Relaxed surfaces of BaCaNi3Ge2 (Pmma)

Miller indices refer to the conventional cell with roughly a = 9.5 Å, b = 4.1 Å, c = 7.4 Å. A slab's termination, or an adsorbate's site, needn't be the most stable one. Unless it was free, the lattice is the bulk crystal's, which may come from another functional.

A (001) slab (8 Ba, 8 Ca, 16 Ge and 24 Ni atoms), relaxed in RPBE:
56
Lattice="8.2364 0 0 0 9.6536 0 0 0 30.7263" pbc="T T F"
Ba 0 0.259 7.987
Ba 0 4.568 7.987
Ge 2.227 2.413 8.925
Ge 6.009 2.413 8.925
Ni 0 2.413 10.369
Ca 2.072 7.24 10.432
Ca 6.165 7.24 10.432
Ni 4.118 2.413 10.467
Ni 2.051 0.746 10.588
Ni 6.185 0.746 10.588
Ni 2.051 4.081 10.588
Ni 6.185 4.081 10.588
Ge 4.118 0.05 11.643
Ge 4.118 4.777 11.643
Ge 0 4.852 11.603
Ge 0 9.628 11.603
Ni 2.062 5.541 12.649
Ni 6.174 5.541 12.649
Ni 2.062 8.939 12.649
Ni 6.174 8.939 12.649
Ni 0 7.24 12.813
Ni 4.118 7.24 12.827
Ca 2.036 2.413 12.852
Ca 6.201 2.413 12.852
Ge 2.065 7.24 14.282
Ge 6.172 7.24 14.282
Ba 4.118 0.006 15.365
Ba 0 4.833 15.361
Ba 4.118 4.821 15.365
Ba 0 9.648 15.361
Ge 2.054 2.413 16.444
Ge 6.183 2.413 16.444
Ni 0 2.413 17.899
Ni 4.118 2.413 17.914
Ca 2.082 7.24 17.874
Ca 6.154 7.24 17.874
Ni 2.056 0.714 18.077
Ni 6.181 0.714 18.077
Ni 2.056 4.112 18.077
Ni 6.181 4.112 18.077
Ge 4.118 0.026 19.123
Ge 4.118 4.801 19.123
Ge 0 4.877 19.084
Ge 0 9.603 19.084
Ni 2.067 5.573 20.139
Ni 6.169 5.573 20.139
Ni 2.067 8.908 20.139
Ni 6.169 8.908 20.139
Ca 2.047 2.413 20.294
Ca 6.19 2.413 20.294
Ni 0 7.24 20.259
Ni 4.118 7.24 20.357
Ge 1.891 7.24 21.801
Ge 6.345 7.24 21.801
Ba 4.118 5.085 22.739
Ba 4.118 9.395 22.739

A (001) slab with O added as an adsorbate (8 Ba, 8 Ca, 16 Ge, 24 Ni and 1 O atoms), relaxed in RPBE with the first 30 atoms held:
57
Lattice="8.2364 0 0 0 9.6536 0 0 0 30.7263" pbc="T T F"
Ba 0 0.259 6.737
Ba 0 4.568 6.737
Ge 2.227 2.413 7.675
Ge 6.009 2.413 7.675
Ni 0 2.413 9.119
Ni 4.118 2.413 9.217
Ca 2.072 7.24 9.182
Ca 6.165 7.24 9.182
Ni 2.051 0.746 9.338
Ni 6.185 0.746 9.338
Ni 2.051 4.081 9.338
Ni 6.185 4.081 9.338
Ge 4.118 0.05 10.393
Ge 4.118 4.777 10.393
Ge 0 4.852 10.353
Ge 0 9.628 10.353
Ni 2.062 5.541 11.399
Ni 6.174 5.541 11.399
Ni 2.062 8.939 11.399
Ni 6.174 8.939 11.399
Ca 2.036 2.413 11.602
Ca 6.201 2.413 11.602
Ni 0 7.24 11.563
Ni 4.118 7.24 11.577
Ge 2.065 7.24 13.032
Ge 6.172 7.24 13.032
Ba 4.118 0.006 14.115
Ba 0 4.833 14.111
Ba 4.118 4.821 14.115
Ba 0 9.648 14.111
Ge 2.028 2.414 15.189
Ge 6.213 2.414 15.189
Ni 4.122 2.415 16.573
Ca 2.055 7.241 16.62
Ca 6.176 7.24 16.621
Ni 0 2.412 16.688
Ni 2.071 0.758 16.866
Ni 6.168 0.753 16.862
Ni 2.068 4.07 16.866
Ni 6.173 4.075 16.863
Ge 4.12 4.966 17.762
Ge 4.12 9.516 17.77
Ge 0.003 0.018 17.88
Ge 0.003 4.812 17.887
Ni 2.054 5.577 18.884
Ni 6.189 5.574 18.886
Ni 2.051 8.905 18.885
Ni 6.19 8.908 18.887
Ni 4.123 7.239 19.031
Ni 0.002 7.24 19.055
Ca 2.318 2.416 19.17
Ca 5.911 2.415 19.164
Ge 1.956 7.24 20.547
Ge 6.282 7.24 20.545
O 4.116 2.414 20.646
Ba 4.116 4.867 21.419
Ba 4.115 9.615 21.413

A (001) slab with O2H added as an adsorbate (8 Ba, 8 Ca, 16 Ge, 1 H, 24 Ni and 2 O atoms), relaxed in RPBE with the first 30 atoms held:
59
Lattice="8.2364 0 0 0 9.6536 0 0 0 30.7263" pbc="T T F"
Ba 0 0.259 6.737
Ba 0 4.568 6.737
Ge 2.227 2.413 7.675
Ge 6.009 2.413 7.675
Ni 0 2.413 9.119
Ni 4.118 2.413 9.217
Ca 2.072 7.24 9.182
Ca 6.165 7.24 9.182
Ni 2.051 0.746 9.338
Ni 6.185 0.746 9.338
Ni 2.051 4.081 9.338
Ni 6.185 4.081 9.338
Ge 4.118 0.05 10.393
Ge 4.118 4.777 10.393
Ge 0 4.852 10.353
Ge 0 9.628 10.353
Ni 2.062 5.541 11.399
Ni 6.174 5.541 11.399
Ni 2.062 8.939 11.399
Ni 6.174 8.939 11.399
Ca 2.036 2.413 11.602
Ca 6.201 2.413 11.602
Ni 0 7.24 11.563
Ni 4.118 7.24 11.577
Ge 2.065 7.24 13.032
Ge 6.172 7.24 13.032
Ba 4.118 0.006 14.115
Ba 0 4.833 14.111
Ba 4.118 4.821 14.115
Ba 0 9.648 14.111
Ge 2.076 2.421 15.2
Ge 6.158 2.413 15.205
Ni 8.235 2.413 16.592
Ca 2.103 7.231 16.623
Ca 6.146 7.228 16.585
Ni 4.117 2.413 16.712
Ni 2.047 0.749 16.853
Ni 6.195 0.745 16.866
Ni 2.04 4.072 16.881
Ni 6.191 4.086 16.859
Ge 0.003 9.498 17.735
Ge 0 4.962 17.782
Ge 4.121 0.109 17.917
Ge 4.114 4.713 17.934
Ni 6.157 8.834 18.838
Ni 2.079 5.593 18.897
Ni 6.15 5.605 18.862
Ni 2.082 8.907 18.876
Ni 0.015 7.244 18.992
Ni 4.118 7.241 19.14
Ca 1.79 2.376 19.221
Ca 6.387 2.438 19.226
O 8.195 2.341 20.621
Ge 6.381 7.213 20.559
Ge 1.896 7.277 20.563
H 7.775 0.395 20.674
O 7.382 1.182 21.135
Ba 4.221 9.419 21.436
Ba 4.089 5.124 21.464

A (001) slab with H2O added as an adsorbate (8 Ba, 8 Ca, 16 Ge, 2 H, 24 Ni and 1 O atoms), relaxed in r2SCAN with the first 30 atoms held:
59
Lattice="8.0797 0 0 0 9.471 0 0 0 30.4457" pbc="T T F"
Ba 0 0.248 6.705
Ba 0 4.487 6.705
Ge 2.184 2.368 7.678
Ge 5.895 2.368 7.678
Ni 0 2.368 9.091
Ca 2.041 7.103 9.11
Ca 6.039 7.103 9.11
Ni 4.04 2.368 9.191
Ni 2.014 0.738 9.302
Ni 6.065 0.738 9.302
Ni 2.014 3.997 9.302
Ni 6.065 3.997 9.302
Ge 4.04 0.042 10.324
Ge 4.04 4.694 10.324
Ge 0 4.756 10.28
Ge 0 9.45 10.28
Ni 2.021 5.454 11.293
Ni 6.059 5.454 11.293
Ni 2.021 8.753 11.293
Ni 6.059 8.753 11.293
Ca 1.994 2.368 11.506
Ca 6.086 2.368 11.506
Ni 0 7.103 11.458
Ni 4.04 7.103 11.468
Ge 2.029 7.103 12.904
Ge 6.051 7.103 12.904
Ba 4.04 0.01 13.976
Ba 0 4.746 13.969
Ba 4.04 4.725 13.976
Ba 0 9.461 13.969
Ge 2.025 2.371 15.053
Ge 6.055 2.371 15.053
Ca 2.056 7.084 16.43
Ca 6.023 7.085 16.43
Ni 0 2.385 16.458
Ni 4.04 2.364 16.528
Ni 2.013 0.731 16.673
Ni 6.066 0.73 16.672
Ni 2.018 4.011 16.673
Ni 6.062 4.011 16.673
Ge 0 9.316 17.503
Ge 0 4.784 17.617
Ge 4.04 0.064 17.698
Ge 4.04 4.692 17.688
Ni 2.026 8.711 18.632
Ni 6.054 8.712 18.633
Ni 2.028 5.482 18.656
Ni 6.052 5.482 18.657
Ni 0 7.1 18.744
Ca 1.92 2.368 18.907
Ca 6.16 2.368 18.907
Ni 4.04 7.096 18.873
H 8.078 0.605 20.136
Ge 1.835 7.109 20.286
Ge 6.244 7.11 20.286
O -0.001 1.57 20.364
Ba 4.039 9.217 21.238
H 8.076 1.624 21.331
Ba 4.04 4.995 21.255

A (001) slab with H2O added as an adsorbate (8 Ba, 8 Ca, 16 Ge, 2 H, 24 Ni and 1 O atoms), relaxed in r2SCAN with the first 30 atoms held:
59
Lattice="8.0797 0 0 0 9.471 0 0 0 30.4457" pbc="T T F"
Ba 0 0.248 6.705
Ba 0 4.487 6.705
Ge 2.184 2.368 7.678
Ge 5.895 2.368 7.678
Ni 0 2.368 9.091
Ca 2.041 7.103 9.11
Ca 6.039 7.103 9.11
Ni 4.04 2.368 9.191
Ni 2.014 0.738 9.302
Ni 6.065 0.738 9.302
Ni 2.014 3.997 9.302
Ni 6.065 3.997 9.302
Ge 4.04 0.042 10.324
Ge 4.04 4.694 10.324
Ge 0 4.756 10.28
Ge 0 9.45 10.28
Ni 2.021 5.454 11.293
Ni 6.059 5.454 11.293
Ni 2.021 8.753 11.293
Ni 6.059 8.753 11.293
Ca 1.994 2.368 11.506
Ca 6.086 2.368 11.506
Ni 0 7.103 11.458
Ni 4.04 7.103 11.468
Ge 2.029 7.103 12.904
Ge 6.051 7.103 12.904
Ba 4.04 0.01 13.976
Ba 0 4.746 13.969
Ba 4.04 4.725 13.976
Ba 0 9.461 13.969
Ge 2.017 2.36 15.053
Ge 6.066 2.368 15.054
Ca 2.047 7.105 16.444
Ca 6.035 7.13 16.406
Ni 0.001 2.362 16.489
Ni 4.04 2.366 16.51
Ni 2.017 4.029 16.643
Ni 2.018 0.701 16.658
Ni 6.054 0.713 16.656
Ni 6.064 4.015 16.669
Ge 0.001 4.812 17.58
Ge 8.076 9.433 17.628
Ge 4.036 0.025 17.684
Ge 4.043 4.696 17.671
Ni 2.027 5.46 18.649
Ni 6.05 5.55 18.593
Ni 6.049 8.724 18.646
Ni 2.017 8.714 18.661
Ca 1.996 2.37 18.829
Ni 0.003 7.105 18.758
Ca 6.128 2.341 18.883
Ni 4.024 7.106 18.87
Ge 1.845 7.061 20.29
Ge 6.222 7.125 20.285
H 7.063 4.464 20.407
O 6.89 3.593 20.867
Ba 4.09 4.931 21.226
Ba 3.968 9.199 21.245
H 7.651 3.459 21.451

A (001) slab with NH3 added as an adsorbate (8 Ba, 8 Ca, 16 Ge, 3 H, 1 N and 24 Ni atoms), relaxed in r2SCAN with the first 30 atoms held:
60
Lattice="8.0797 0 0 0 9.471 0 0 0 30.4457" pbc="T T F"
Ba 0 0.248 6.705
Ba 0 4.487 6.705
Ge 2.184 2.368 7.678
Ge 5.895 2.368 7.678
Ni 0 2.368 9.091
Ca 2.041 7.103 9.11
Ca 6.039 7.103 9.11
Ni 4.04 2.368 9.191
Ni 2.014 0.738 9.302
Ni 6.065 0.738 9.302
Ni 2.014 3.997 9.302
Ni 6.065 3.997 9.302
Ge 4.04 0.042 10.324
Ge 4.04 4.694 10.324
Ge 0 4.756 10.28
Ge 0 9.45 10.28
Ni 2.021 5.454 11.293
Ni 6.059 5.454 11.293
Ni 2.021 8.753 11.293
Ni 6.059 8.753 11.293
Ca 1.994 2.368 11.506
Ca 6.086 2.368 11.506
Ni 0 7.103 11.458
Ni 4.04 7.103 11.468
Ge 2.029 7.103 12.904
Ge 6.051 7.103 12.904
Ba 4.04 0.01 13.976
Ba 0 4.746 13.969
Ba 4.04 4.725 13.976
Ba 0 9.461 13.969
Ge 2.026 2.365 15.053
Ge 6.054 2.365 15.053
Ca 2.054 7.12 16.431
Ca 6.025 7.12 16.431
Ni 0 2.353 16.458
Ni 4.04 2.366 16.531
Ni 2.019 0.721 16.671
Ni 6.061 0.721 16.671
Ni 2.012 4.008 16.672
Ni 6.068 4.008 16.672
Ge 0 4.881 17.523
Ge 0 9.42 17.616
Ge 4.04 0.052 17.692
Ge 4.04 4.659 17.701
Ni 2.035 5.49 18.633
Ni 6.045 5.49 18.633
Ni 0 7.105 18.731
Ni 2.029 8.724 18.657
Ni 6.05 8.724 18.657
Ca 1.869 2.366 18.896
Ca 6.21 2.366 18.896
Ni 4.04 7.114 18.874
Ge 1.831 7.09 20.284
Ge 6.249 7.09 20.284
N 0 3.401 20.647
H 0.779 4.077 20.58
H 7.3 4.077 20.58
Ba 4.04 5.002 21.246
Ba 4.04 9.217 21.233
H 0 3.036 21.598

A (001) slab with NH3 added as an adsorbate (8 Ba, 8 Ca, 16 Ge, 3 H, 1 N and 24 Ni atoms), relaxed in r2SCAN with the first 30 atoms held:
60
Lattice="8.0797 0 0 0 9.471 0 0 0 30.4457" pbc="T T F"
Ba 0 0.248 6.705
Ba 0 4.487 6.705
Ge 2.184 2.368 7.678
Ge 5.895 2.368 7.678
Ni 0 2.368 9.091
Ca 2.041 7.103 9.11
Ca 6.039 7.103 9.11
Ni 4.04 2.368 9.191
Ni 2.014 0.738 9.302
Ni 6.065 0.738 9.302
Ni 2.014 3.997 9.302
Ni 6.065 3.997 9.302
Ge 4.04 0.042 10.324
Ge 4.04 4.694 10.324
Ge 0 4.756 10.28
Ge 0 9.45 10.28
Ni 2.021 5.454 11.293
Ni 6.059 5.454 11.293
Ni 2.021 8.753 11.293
Ni 6.059 8.753 11.293
Ca 1.994 2.368 11.506
Ca 6.086 2.368 11.506
Ni 0 7.103 11.458
Ni 4.04 7.103 11.468
Ge 2.029 7.103 12.904
Ge 6.051 7.103 12.904
Ba 4.04 0.01 13.976
Ba 0 4.746 13.969
Ba 4.04 4.725 13.976
Ba 0 9.461 13.969
Ge 2.025 2.369 15.05
Ge 6.055 2.369 15.05
Ca 2.053 7.095 16.431
Ca 6.028 7.095 16.431
Ni 0 2.377 16.46
Ni 4.04 2.368 16.531
Ni 2.014 0.73 16.671
Ni 6.065 0.729 16.67
Ni 2.019 4.011 16.669
Ni 6.061 4.011 16.669
Ge 0 9.351 17.547
Ge 0 4.803 17.598
Ge 4.04 0.064 17.692
Ge 4.04 4.682 17.692
Ni 2.029 5.484 18.649
Ni 6.051 5.484 18.649
Ni 2.032 8.718 18.637
Ni 6.048 8.718 18.636
Ni 0 7.104 18.74
Ca 1.87 2.37 18.898
Ca 6.207 2.37 18.895
Ni 4.041 7.096 18.873
Ge 1.837 7.108 20.281
Ge 6.245 7.108 20.281
H 0.027 0.68 20.659
N 0.013 1.695 20.814
Ba 4.042 4.98 21.248
Ba 4.043 9.211 21.246
H 0.806 1.906 21.429
H 7.274 1.885 21.401

A (001) slab with Cl added as an adsorbate (8 Ba, 8 Ca, 1 Cl, 16 Ge and 24 Ni atoms), relaxed in RPBE with the first 30 atoms held:
57
Lattice="8.2364 0 0 0 9.6536 0 0 0 30.7263" pbc="T T F"
Ba 0 0.259 6.737
Ba 0 4.568 6.737
Ge 2.227 2.413 7.675
Ge 6.009 2.413 7.675
Ni 0 2.413 9.119
Ni 4.118 2.413 9.217
Ca 2.072 7.24 9.182
Ca 6.165 7.24 9.182
Ni 2.051 0.746 9.338
Ni 6.185 0.746 9.338
Ni 2.051 4.081 9.338
Ni 6.185 4.081 9.338
Ge 4.118 0.05 10.393
Ge 4.118 4.777 10.393
Ge 0 4.852 10.353
Ge 0 9.628 10.353
Ni 2.062 5.541 11.399
Ni 6.174 5.541 11.399
Ni 2.062 8.939 11.399
Ni 6.174 8.939 11.399
Ca 2.036 2.413 11.602
Ca 6.201 2.413 11.602
Ni 0 7.24 11.563
Ni 4.118 7.24 11.577
Ge 2.065 7.24 13.032
Ge 6.172 7.24 13.032
Ba 4.118 0.006 14.115
Ba 0 4.833 14.111
Ba 4.118 4.821 14.115
Ba 0 9.648 14.111
Ge 2.063 2.413 15.191
Ge 6.174 2.413 15.191
Ni 8.235 2.413 16.637
Ca 2.088 7.24 16.647
Ca 6.152 7.24 16.603
Ni 4.122 2.413 16.69
Ni 2.053 0.696 16.805
Ni 6.186 0.731 16.84
Ni 2.053 4.131 16.806
Ni 6.186 4.095 16.841
Ge 0 4.896 17.821
Ge 0 9.584 17.82
Ge 4.119 0.064 17.89
Ge 4.119 4.761 17.892
Ni 2.074 5.542 18.91
Ni 6.163 5.598 18.859
Ni 2.074 8.939 18.911
Ni 6.163 8.882 18.859
Ca 1.984 2.413 18.955
Ni 0.014 7.24 18.998
Ca 6.246 2.413 19.114
Ni 4.114 7.24 19.113
Ge 1.895 7.24 20.548
Ge 6.379 7.24 20.536
Ba 4.184 5.11 21.486
Ba 4.184 9.37 21.486
Cl 5.695 2.414 21.921

A (001) slab with Cl added as an adsorbate (8 Ba, 8 Ca, 1 Cl, 16 Ge and 24 Ni atoms), relaxed in RPBE with the first 30 atoms held:
57
Lattice="8.2364 0 0 0 9.6536 0 0 0 30.7263" pbc="T T F"
Ba 0 0.259 6.737
Ba 0 4.568 6.737
Ge 2.227 2.413 7.675
Ge 6.009 2.413 7.675
Ni 0 2.413 9.119
Ni 4.118 2.413 9.217
Ca 2.072 7.24 9.182
Ca 6.165 7.24 9.182
Ni 2.051 0.746 9.338
Ni 6.185 0.746 9.338
Ni 2.051 4.081 9.338
Ni 6.185 4.081 9.338
Ge 4.118 0.05 10.393
Ge 4.118 4.777 10.393
Ge 0 4.852 10.353
Ge 0 9.628 10.353
Ni 2.062 5.541 11.399
Ni 6.174 5.541 11.399
Ni 2.062 8.939 11.399
Ni 6.174 8.939 11.399
Ca 2.036 2.413 11.602
Ca 6.201 2.413 11.602
Ni 0 7.24 11.563
Ni 4.118 7.24 11.577
Ge 2.065 7.24 13.032
Ge 6.172 7.24 13.032
Ba 4.118 0.006 14.115
Ba 0 4.833 14.111
Ba 4.118 4.821 14.115
Ba 0 9.648 14.111
Ge 2.056 2.413 15.196
Ge 6.18 2.413 15.196
Ca 2.092 7.24 16.601
Ca 6.145 7.24 16.601
Ni 0 2.413 16.679
Ni 4.118 2.413 16.678
Ni 2.049 0.724 16.836
Ni 6.188 0.724 16.836
Ni 2.049 4.103 16.836
Ni 6.188 4.103 16.836
Ge 4.118 0.018 17.84
Ge 4.118 4.808 17.84
Ge 0 4.865 17.839
Ge 0 9.616 17.839
Ni 2.079 5.589 18.874
Ni 6.157 5.589 18.874
Ni 0 7.24 18.914
Ni 2.079 8.891 18.874
Ni 6.157 8.891 18.874
Ca 2.1 2.413 19.06
Ca 6.137 2.413 19.06
Ni 4.118 7.24 19.071
Ge 1.739 7.24 20.545
Ge 6.497 7.24 20.545
Cl 4.118 2.413 21.468
Ba 4.118 5.351 21.503
Ba 4.118 9.129 21.503

A (001) slab with OH added as an adsorbate (8 Ba, 8 Ca, 16 Ge, 1 H, 24 Ni and 1 O atoms), relaxed in RPBE with the first 30 atoms held:
58
Lattice="8.2364 0 0 0 9.6536 0 0 0 30.7263" pbc="T T F"
Ba 0 0.259 6.737
Ba 0 4.568 6.737
Ge 2.227 2.413 7.675
Ge 6.009 2.413 7.675
Ni 0 2.413 9.119
Ni 4.118 2.413 9.217
Ca 2.072 7.24 9.182
Ca 6.165 7.24 9.182
Ni 2.051 0.746 9.338
Ni 6.185 0.746 9.338
Ni 2.051 4.081 9.338
Ni 6.185 4.081 9.338
Ge 4.118 0.05 10.393
Ge 4.118 4.777 10.393
Ge 0 4.852 10.353
Ge 0 9.628 10.353
Ni 2.062 5.541 11.399
Ni 6.174 5.541 11.399
Ni 2.062 8.939 11.399
Ni 6.174 8.939 11.399
Ca 2.036 2.413 11.602
Ca 6.201 2.413 11.602
Ni 0 7.24 11.563
Ni 4.118 7.24 11.577
Ge 2.065 7.24 13.032
Ge 6.172 7.24 13.032
Ba 4.118 0.006 14.115
Ba 0 4.833 14.111
Ba 4.118 4.821 14.115
Ba 0 9.648 14.111
Ge 2.055 2.413 15.192
Ge 6.171 2.413 15.204
Ni 8.227 2.413 16.639
Ca 6.162 7.24 16.603
Ni 4.117 2.414 16.683
Ca 2.096 7.241 16.66
Ni 2.051 0.697 16.81
Ni 6.187 0.722 16.849
Ni 2.051 4.13 16.81
Ni 6.188 4.105 16.849
Ge 0.003 4.898 17.841
Ge 0.003 9.583 17.841
Ge 4.119 0.044 17.875
Ge 4.118 4.783 17.875
Ni 2.08 5.538 18.924
Ni 6.171 5.614 18.87
Ni 2.08 8.943 18.924
Ni 6.172 8.866 18.87
Ca 1.952 2.415 18.951
Ni 0.034 7.24 19.028
Ca 6.184 2.413 19.131
Ni 4.13 7.239 19.11
Ge 1.951 7.24 20.568
Ge 6.384 7.24 20.569
O 5.336 2.415 21.359
Ba 4.231 4.979 21.422
Ba 4.233 9.499 21.427
H 6.075 2.41 21.993

A (001) slab with OH added as an adsorbate (8 Ba, 8 Ca, 16 Ge, 1 H, 24 Ni and 1 O atoms), relaxed in RPBE with the first 30 atoms held:
58
Lattice="8.2364 0 0 0 9.6536 0 0 0 30.7263" pbc="T T F"
Ba 0 0.259 6.737
Ba 0 4.568 6.737
Ge 2.227 2.413 7.675
Ge 6.009 2.413 7.675
Ni 0 2.413 9.119
Ni 4.118 2.413 9.217
Ca 2.072 7.24 9.182
Ca 6.165 7.24 9.182
Ni 2.051 0.746 9.338
Ni 6.185 0.746 9.338
Ni 2.051 4.081 9.338
Ni 6.185 4.081 9.338
Ge 4.118 0.05 10.393
Ge 4.118 4.777 10.393
Ge 0 4.852 10.353
Ge 0 9.628 10.353
Ni 2.062 5.541 11.399
Ni 6.174 5.541 11.399
Ni 2.062 8.939 11.399
Ni 6.174 8.939 11.399
Ca 2.036 2.413 11.602
Ca 6.201 2.413 11.602
Ni 0 7.24 11.563
Ni 4.118 7.24 11.577
Ge 2.065 7.24 13.032
Ge 6.172 7.24 13.032
Ba 4.118 0.006 14.115
Ba 0 4.833 14.111
Ba 4.118 4.821 14.115
Ba 0 9.648 14.111
Ge 2.042 2.413 15.189
Ge 6.194 2.413 15.189
Ca 2.082 7.24 16.605
Ca 6.155 7.24 16.605
Ni 0 2.414 16.685
Ni 4.118 2.413 16.653
Ni 2.051 0.746 16.849
Ni 6.186 0.746 16.849
Ni 2.052 4.081 16.849
Ni 6.185 4.081 16.849
Ge 4.118 4.861 17.792
Ge 4.118 9.621 17.791
Ge 0 4.84 17.856
Ge 0 9.641 17.858
Ni 2.068 5.578 18.874
Ni 6.168 5.578 18.874
Ni 2.069 8.902 18.875
Ni 6.167 8.902 18.875
Ni 0 7.24 18.958
Ca 2.202 2.413 19.122
Ca 6.035 2.413 19.122
Ni 4.118 7.239 19.065
Ge 1.809 7.24 20.545
Ge 6.427 7.24 20.545
O 4.118 2.412 20.859
Ba 4.118 5.179 21.371
Ba 4.118 9.301 21.368
H 4.118 2.413 21.834
